Relaxed crystal structures

Ag3AlP2 (P63/mmc), relaxed in r2SCAN+rVV10:
{"group": "P6_3/mmc", "cell": {"a": 4.015, "c": 15.476}, "sites": [["Ag", "2c", "1/3", "2/3", 0.25], ["Ag", "4f", "1/3", "2/3", 0.6523], ["Al", "2a", 0, 0, 0], ["P", "4f", "1/3", "2/3", 0.0834]]}

Ag3AlP2 (Cmce), relaxed in r2SCAN+rVV10:
{"group": "Cmce", "cell": {"a": 11.865, "b": 12.366, "c": 5.948}, "sites": [["Al", "8d", 0.1322, 0, 0], ["Ag", "8d", 0.3873, 0, 0], ["Ag", "16g", 0.1244, 0.2668, 0.0113], ["P", "8f", 0, 0.116, 0.189], ["P", "8e", 0.25, 0.8911, 0.25]]}

Ag3AlP2 (I-42d), relaxed in r2SCAN+rVV10:
{"group": "I-42d", "cell": {"a": 5.98, "c": 12.097}, "sites": [["Al", "4a", 0, 0, 0], ["Ag", "4b", 0, 0, 0.5], ["Ag", "8c", 0, 0, 0.2717], ["P", "8d", 0.2007, 0.25, 0.125]]}

Ag3AlP2 (Pm), relaxed in r2SCAN+rVV10:
{"group": "Pm", "cell": {"a": 4.01, "b": 3.862, "c": 93.109, "beta": 90.57}, "sites": [["P", "1a", 0, 0, 0], ["P", "1b", 0.5068, 0.5, 0.0287], ["P", "1a", 0.0135, 0, 0.0575], ["P", "1b", 0.5202, 0.5, 0.0863], ["P", "1a", 0.027, 0, 0.1152], ["P", "1b", 0.5337, 0.5, 0.144], ["P", "1a", 0.0404, 0, 0.1728], ["P", "1b", 0.5472, 0.5, 0.2016], ["P", "1a", 0.054, 0, 0.2305], ["P", "1b", 0.5608, 0.5, 0.2593], ["P", "1a", 0.0676, 0, 0.2881], ["P", "1b", 0.5744, 0.5, 0.317], ["P", "1a", 0.0818, 0, 0.3458], ["P", "1b", 0.5745, 0.5, 0.3743], ["Al", "1a", 0.5033, 0, 0.014], ["Al", "1b", 0.0101, 0.5, 0.0428], ["Al", "1a", 0.5168, 0, 0.0716], ["Al", "1b", 0.0235, 0.5, 0.1005], ["Al", "1a", 0.5303, 0, 0.1293], ["Al", "1b", 0.037, 0.5, 0.1581], ["Al", "1a", 0.5437, 0, 0.1869], ["Al", "1b", 0.0505, 0.5, 0.2158], ["Al", "1a", 0.5573, 0, 0.2446], ["Al", "1b", 0.0641, 0.5, 0.2734], ["Al", "1a", 0.5709, 0, 0.3023], ["Al", "1b", 0.0778, 0.5, 0.3311], ["Al", "1a", 0.5861, 0, 0.3599], ["Ag", "1b", 0.0897, 0.5, 0.3894], ["P", "1a", 0.4321, 0, 0.4093], ["P", "1b", 0.7435, 0.5, 0.411], ["P", "1b", 0.9395, 0.5, 0.4333], ["P", "1a", 0.2737, 0, 0.4321], ["P", "1b", 0.4505, 0.5, 0.4639], ["P", "1a", 0.7936, 0, 0.464], ["P", "1a", 0.9567, 0, 0.4868], ["P", "1b", 0.2978, 0.5, 0.4867], ["P", "1a", 0.468, 0, 0.5173], ["P", "1b", 0.7995, 0.5, 0.5174], ["P", "1b", 0.984, 0.5, 0.5399], ["P", "1a", 0.2945, 0, 0.5399], ["Ag", "1a", 0.4006, 0, 0.5673], ["Ag", "1b", -0.104, 0.5, 0.5673], ["Ag", "1a", -0.0962, 0, 0.5901], ["Ag", "1b", 0.4036, 0.5, 0.5901], ["Ag", "1a", 0.4092, 0, 0.6132], ["Ag", "1b", -0.0906, 0.5, 0.6132], ["Ag", "1a", -0.0853, 0, 0.6362], ["Ag", "1b", 0.4149, 0.5, 0.6362], ["Ag", "1a", 0.4201, 0, 0.6592], ["Ag", "1b", -0.0798, 0.5, 0.6592], ["Ag", "1a", -0.0746, 0, 0.6822], ["Ag", "1b", 0.4255, 0.5, 0.6822], ["Ag", "1a", 0.4307, 0, 0.7052], ["Ag", "1b", -0.0693, 0.5, 0.7051], ["Ag", "1a", -0.0641, 0, 0.7281], ["Ag", "1b", 0.4359, 0.5, 0.7281], ["Ag", "1a", 0.4412, 0, 0.7511], ["Ag", "1b", -0.0589, 0.5, 0.7511], ["Ag", "1a", -0.0536, 0, 0.7741], ["Ag", "1b", 0.4463, 0.5, 0.7742], ["Ag", "1a", 0.4517, 0, 0.7971], ["Ag", "1b", -0.0484, 0.5, 0.7971], ["Ag", "1a", -0.0431, 0, 0.8201], ["Ag", "1b", 0.4569, 0.5, 0.8201], ["Ag", "1a", 0.4622, 0, 0.8431], ["Ag", "1b", -0.0378, 0.5, 0.8431], ["Ag", "1a", -0.0324, 0, 0.8661], ["Ag", "1b", 0.4676, 0.5, 0.8661], ["Ag", "1a", 0.4729, 0, 0.8891], ["Ag", "1b", -0.027, 0.5, 0.8891], ["Ag", "1a", -0.0216, 0, 0.9121], ["Ag", "1b", 0.4784, 0.5, 0.912], ["Ag", "1a", 0.4839, 0, 0.935], ["Ag", "1b", -0.016, 0.5, 0.9351], ["Ag", "1a", -0.0105, 0, 0.9584], ["Ag", "1b", 0.4894, 0.5, 0.9578], ["Ag", "1a", 0.4949, 0, 0.9803], ["Ag", "1b", -0.0046, 0.5, 0.9826]]}

Ag3AlP2 (P1), relaxed in r2SCAN+rVV10:
{"group": "P1", "cell": {"a": 3.949, "b": 5.656, "c": 65.273, "alpha": 92.07, "beta": 91.26, "gamma": 90.13}, "sites": [["Al", "1a", 0, 0, 0], ["Al", "1a", 0.5102, 0.4936, 0.0277], ["Al", "1a", 0.0208, 0.0063, 0.0569], ["Al", "1a", 0.5315, 0.5182, 0.0861], ["Al", "1a", 0.042, 0.0305, 0.1152], ["Al", "1a", 0.5527, 0.5426, 0.1444], ["Al", "1a", 0.0632, 0.0547, 0.1736], ["Al", "1a", 0.5738, 0.5669, 0.2028], ["Al", "1a", 0.0844, 0.079, 0.232], ["Al", "1a", 0.5949, 0.5913, 0.261], ["Al", "1a", 0.1054, 0.104, 0.2904], ["Al", "1a", 0.616, 0.6206, 0.3188], ["Al", "1a", 0.1094, 0.1189, 0.3496], ["P", "1a", 0.5002, 0.2297, -0.0011], ["P", "1a", 0.0106, 0.7375, 0.0278], ["P", "1a", 0.5213, 0.2516, 0.0572], ["P", "1a", 0.0319, 0.7636, 0.0862], ["P", "1a", 0.5425, 0.2758, 0.1155], ["P", "1a", 0.0531, 0.788, 0.1446], ["P", "1a", 0.5637, 0.3001, 0.1738], ["P", "1a", 0.0742, 0.8123, 0.203], ["P", "1a", 0.5848, 0.3243, 0.2321], ["P", "1a", 0.0955, 0.8368, 0.2614], ["P", "1a", 0.606, 0.3481, 0.2903], ["P", "1a", 0.1188, 0.8613, 0.3198], ["P", "1a", 0.6116, 0.366, 0.347], ["P", "1a", 0.8412, 0.5314, 0.3755], ["P", "1a", 0.9366, 0.919, 0.3796], ["P", "1a", 0.4591, 0.4787, 0.3989], ["P", "1a", 0.3173, 0.8664, 0.4049], ["P", "1a", 0.8295, 0.4419, 0.4243], ["P", "1a", 0.9723, 0.8159, 0.4317], ["P", "1a", 0.4696, 0.359, 0.4485], ["P", "1a", 0.3429, 0.7347, 0.4572], ["P", "1a", 0.8418, 0.2919, 0.4736], ["P", "1a", 0.9864, 0.6652, 0.4826], ["P", "1a", 0.4932, 0.1927, 0.4979], ["P", "1a", 0.3136, 0.5433, 0.5085], ["P", "1a", -0.0118, 0.7763, 0.9681], ["Ag", "1a", 0.4884, 0.5171, 0.9717], ["Ag", "1a", 0.8555, 0.3451, 0.5291], ["Ag", "1a", 0.7468, 0.8652, 0.5226], ["Ag", "1a", 0.34, 0.1144, 0.5515], ["Ag", "1a", 0.3306, 0.6227, 0.5504], ["Ag", "1a", 0.8442, 0.379, 0.5736], ["Ag", "1a", 0.8429, 0.8768, 0.5729], ["Ag", "1a", 0.3507, 0.137, 0.5965], ["Ag", "1a", 0.3523, 0.639, 0.5961], ["Ag", "1a", 0.8594, 0.3978, 0.619], ["Ag", "1a", 0.8601, 0.8975, 0.6191], ["Ag", "1a", 0.3684, 0.1576, 0.642], ["Ag", "1a", 0.3677, 0.6572, 0.6419], ["Ag", "1a", 0.8764, 0.4173, 0.6647], ["Ag", "1a", 0.8762, 0.9168, 0.6646], ["Ag", "1a", 0.3844, 0.1765, 0.6876], ["Ag", "1a", 0.3848, 0.677, 0.6876], ["Ag", "1a", 0.8929, 0.4364, 0.7104], ["Ag", "1a", 0.8928, 0.9364, 0.7104], ["Ag", "1a", 0.4012, 0.1962, 0.7332], ["Ag", "1a", 0.401, 0.696, 0.7331], ["Ag", "1a", 0.9092, 0.4559, 0.756], ["Ag", "1a", 0.9094, 0.9557, 0.7559], ["Ag", "1a", 0.4176, 0.2153, 0.7787], ["Ag", "1a", 0.4175, 0.7155, 0.7787], ["Ag", "1a", 0.9259, 0.4752, 0.8016], ["Ag", "1a", 0.9259, 0.9751, 0.8016], ["Ag", "1a", 0.434, 0.2347, 0.8243], ["Ag", "1a", 0.4341, 0.7348, 0.8244], ["Ag", "1a", 0.9425, 0.4949, 0.8473], ["Ag", "1a", 0.9424, 0.9941, 0.8472], ["Ag", "1a", 0.4506, 0.2533, 0.8697], ["Ag", "1a", 0.4507, 0.7549, 0.8701], ["Ag", "1a", 0.9591, 0.513, 0.8928], ["Ag", "1a", 0.9592, 1.0144, 0.8932], ["Ag", "1a", 0.4672, 0.2708, 0.9155], ["Ag", "1a", 0.4674, 0.7755, 0.9156], ["Ag", "1a", -0.0247, 0.5241, 0.9371], ["Ag", "1a", -0.0243, 1.0421, 0.9396]]}

Ag3AlP2 (P2), relaxed in r2SCAN+rVV10:
{"group": "P2", "cell": {"a": 5.602, "b": 46.395, "c": 5.602, "beta": 90}, "sites": [["P", "2e", 0.254, 0, 0.7204], ["Al", "1a", 0, 0.0241, 0], ["P", "1d", 0.5, 0.0265, 0.5], ["P", "2e", 0.279, 0.0539, 0.2526], ["Ag", "1b", 0, 0.0812, 0.5], ["P", "1c", 0.5, 0.0799, 0], ["P", "2e", 0.2511, 0.1069, 0.7916], ["Ag", "1d", 0.5, 0.1324, 0.5], ["P", "1a", 0, 0.1339, 0], ["P", "2e", 0.214, 0.1593, 0.2565], ["Ag", "1c", 0.5, 0.1856, 0], ["P", "1b", 0, 0.1869, 0.5], ["P", "2e", 0.2404, 0.2127, 0.7256], ["Al", "1a", 0, 0.24, 0], ["Al", "1d", 0.5, 0.2423, 0.5], ["P", "2e", 0.2543, 0.2696, 0.2395], ["Al", "1b", 0, 0.2976, 0.5], ["Al", "1c", 0.5, 0.2995, 0], ["P", "2e", 0.2481, 0.3271, 0.7466], ["Al", "1a", 0, 0.3559, 0], ["Al", "1d", 0.5, 0.3561, 0.5], ["P", "2e", 0.2504, 0.3845, 0.249], ["Al", "1b", 0, 0.4134, 0.5], ["Al", "1c", 0.5, 0.4136, 0], ["P", "2e", 0.2498, 0.442, 0.7497], ["Al", "1a", 0, 0.4709, 0], ["Al", "1d", 0.5, 0.4709, 0.5], ["P", "2e", 0.2501, 0.4995, 0.25], ["Al", "1b", 0, 0.5283, 0.5], ["Al", "1c", 0.5, 0.5283, 0], ["P", "2e", 0.2495, 0.5566, 0.7506], ["Ag", "1a", 0, 0.5906, 0], ["Ag", "1d", 0.5, 0.5902, 0.5], ["Ag", "1b", 0, 0.5959, 0.5], ["Ag", "1c", 0.5, 0.5958, 0], ["Ag", "2e", 0.2505, 0.6401, 0.2504], ["Ag", "2e", 0.2499, 0.6394, 0.75], ["Ag", "1a", 0, 0.6855, 0], ["Ag", "1d", 0.5, 0.6857, 0.5], ["Ag", "1b", 0, 0.6855, 0.5], ["Ag", "1c", 0.5, 0.6855, 0], ["Ag", "2e", 0.2499, 0.7314, 0.2497], ["Ag", "2e", 0.25, 0.7311, 0.7502], ["Ag", "1a", 0, 0.7771, 0], ["Ag", "1d", 0.5, 0.7769, 0.5], ["Ag", "1b", 0, 0.777, 0.5], ["Ag", "1c", 0.5, 0.777, 0], ["Ag", "2e", 0.2501, 0.8228, 0.2502], ["Ag", "2e", 0.25, 0.8228, 0.7498], ["Ag", "1a", 0, 0.8683, 0], ["Ag", "1d", 0.5, 0.8685, 0.5], ["Ag", "1b", 0, 0.8686, 0.5], ["Ag", "1c", 0.5, 0.8686, 0], ["Ag", "2e", 0.2507, 0.9143, 0.2469], ["Ag", "2e", 0.2494, 0.9143, 0.75], ["Ag", "1a", 0, 0.9583, 0], ["Ag", "1d", 0.5, 0.9572, 0.5], ["Ag", "1b", 0, 0.9626, 0.5], ["Ag", "1c", 0.5, 0.9666, 0]]}

Ag3AlP2 (Ibam), relaxed in r2SCAN+rVV10:
{"group": "Ibam", "cell": {"a": 12.543, "b": 5.982, "c": 6.255}, "sites": [["Al", "4a", 0, 0, 0.25], ["Ag", "4b", 0.5, 0, 0.25], ["Ag", "8j", 0.2288, 0.5021, 0], ["P", "8j", 0.1028, 0.2017, 0]]}

Ag3AlP2 (P21), relaxed in r2SCAN+rVV10:
{"group": "P2_1", "cell": {"a": 5.202, "b": 5.67, "c": 30.491, "beta": 94.35}, "sites": [["Ag", "2a", 0.0798, 0, 0.1931], ["Ag", "2a", 0.1033, 0.2658, 0.8858], ["Ag", "2a", 0.119, 0.7664, 0.8828], ["Ag", "2a", 0.1815, 0.2634, 0.0394], ["Ag", "2a", 0.1735, 0.7674, 0.037], ["Ag", "2a", 0.3231, 0.0137, 0.9612], ["Ag", "2a", 0.3227, 0.5156, 0.961], ["Ag", "2a", 0.3668, 0.8835, 0.2734], ["Ag", "2a", 0.3913, 0.5228, 0.1128], ["Ag", "2a", 0.4002, 0.2279, 0.8084], ["Ag", "2a", 0.3977, 0.7129, 0.7877], ["Ag", "2a", 0.4047, 0.0162, 0.1173], ["Al", "2a", 0.0224, 0.9114, 0.5464], ["Al", "2a", 0.0553, 0.4127, 0.637], ["Al", "2a", 0.4382, 0.4169, 0.365], ["Al", "2a", 0.482, 0.914, 0.4556], ["P", "2a", 0.0342, 0.6224, 0.2334], ["P", "2a", 0.1364, 0.8801, 0.7197], ["P", "2a", 0.1655, 0.179, 0.3186], ["P", "2a", 0.1993, 0.4126, 0.1838], ["P", "2a", 0.213, 0.6688, 0.4099], ["P", "2a", 0.2463, 0.1627, 0.5], ["P", "2a", 0.2944, 0.6567, 0.5914], ["P", "2a", 0.3227, 0.1506, 0.6811]]}
